Relaxed crystal structures

Na2Si2O5 (Pbcn), relaxed in r2SCAN:
{"group": "Pbcn", "cell": {"a": 15.39, "b": 6.524, "c": 4.902}, "sites": [["Na", "8d", 0.1902, 0.3504, 0.7373], ["Si", "8d", 0.097, 0.1437, 0.204], ["O", "4c", 0, 0.2373, 0.25], ["O", "8d", 0.1053, 0.0687, 0.8837], ["O", "8d", 0.1723, 0.303, 0.263]]}
